Relaxed point defects in CuBe2GaTe4 (I-4)

Each is one defect in a periodic cell, named by the atoms that it adds and removes. Nearby atoms may have rearranged, and its site needn't be the most stable one. Unless it was free, the lattice is the bulk crystal's, which may come from another functional.

One interstitial H atom (Be12Cu6Ga6HTe24, charge +1), loosely relaxed in r2SCAN:
49
Lattice="2.9209 -8.7627 -5.8228 2.9209 8.7627 -5.8228 8.7627 -2.9209 5.8228" pbc="T T T"
Be 5.826 -2.947 -8.715
Ga 8.767 -0.009 -8.71
Be 5.855 2.905 -8.709
Te 7.166 -4.402 -7.231
Te 4.507 -1.513 -7.229
Te 10.327 -1.518 -7.224
Te 7.195 1.479 -7.226
Te 4.503 4.339 -7.227
Cu 8.75 -2.958 -5.821
Cu 2.938 -2.943 -5.817
Cu 14.558 -2.922 -5.822
Be 5.869 -0.028 -5.827
Be 11.671 -0.02 -5.82
Cu 2.929 2.895 -5.832
Cu 8.763 2.911 -5.813
Be 5.841 5.837 -5.817
Be 5.896 -5.829 -5.688
Te 7.364 -7.217 -4.376
Te 4.349 -4.511 -4.38
Te 10.184 -4.529 -4.408
Te 7.342 -1.367 -4.407
Te 13.173 -1.353 -4.403
Te 4.383 1.325 -4.441
Te 10.191 1.323 -4.409
Te 7.325 4.487 -4.405
Te 4.353 7.165 -4.384
Be 3.008 -0.05 -2.979
Be 8.768 -5.847 -2.882
Ga 11.678 -2.97 -2.906
Ga 5.858 -2.932 -2.899
Be 8.774 -0.025 -2.909
Ga 5.853 2.89 -2.914
Ga 11.697 2.885 -2.922
Be 8.737 5.838 -2.912
Te 1.67 1.501 -1.513
Te 10.099 -7.281 -1.387
Te 7.422 -4.426 -1.4
Te 10.122 -1.452 -1.42
Te 4.271 -1.44 -1.409
Te 7.434 1.408 -1.415
Te 10.071 4.37 -1.427
H 0.794 -0.11 -1.257
Be 8.784 -2.941 -0.005
Cu 5.853 -0.013 -0.009
Be 8.75 2.885 0.033
Te 10.264 -4.284 1.413
Te 7.259 -1.62 1.397
Te 10.262 1.546 1.408
Ga 8.666 0.032 2.846

One interstitial H atom (Be12Cu6Ga6HTe24, charge -1), loosely relaxed in r2SCAN:
49
Lattice="2.9209 -8.7627 -5.8228 2.9209 8.7627 -5.8228 8.7627 -2.9209 5.8228" pbc="T T T"
Be 5.847 -2.89 -8.74
Te 4.483 4.37 -7.253
Te 7.165 -4.331 -7.235
Te 4.497 -1.48 -7.223
Te 10.324 -1.473 -7.234
Te 7.173 1.51 -7.231
Be 5.777 -5.833 -5.865
Cu 2.938 -2.859 -5.755
Cu 8.738 -2.904 -5.82
Be 5.84 0.016 -5.806
Be 11.64 -0.004 -5.765
Te 7.259 -7.206 -4.468
Te 10.235 -4.472 -4.453
Te 4.349 -4.482 -4.396
Te 7.306 -1.338 -4.393
Te 13.153 -1.344 -4.388
Te 4.337 1.354 -4.409
Te 10.147 1.364 -4.396
Te 7.299 4.515 -4.421
Te 4.321 7.225 -4.422
Be 9.383 -6.544 -3.449
Ga 5.83 -8.745 -2.916
Be 2.916 -5.825 -2.916
Ga 11.665 -2.918 -2.886
Be 8.729 0.02 -2.903
Be 2.843 0.072 -2.893
Ga 5.825 2.94 -2.912
Be 8.733 5.855 -2.926
Ga 5.822 -2.919 -2.845
Te 7.413 -4.378 -1.455
Te 4.172 -1.411 -1.462
Te 1.491 1.547 -1.511
Te 10.125 4.456 -1.457
Te 10.073 -1.416 -1.409
Te 7.413 1.462 -1.408
Te 10.076 -7.242 -1.237
Cu 5.771 -0.019 -0.08
Cu 11.696 -11.612 -0.048
Cu 5.847 -5.783 -0.032
Be 2.888 -2.889 -0.002
Be 8.677 -2.917 -0.021
Cu 11.683 -0.001 -0.02
Be 8.823 2.983 -0.033
Te 10.222 -4.199 1.401
Te 7.184 -1.597 1.368
Te 10.306 1.629 1.378
H 7.342 1.349 1.714
Ga 8.493 0.251 2.728
Ga 8.764 -5.812 2.879
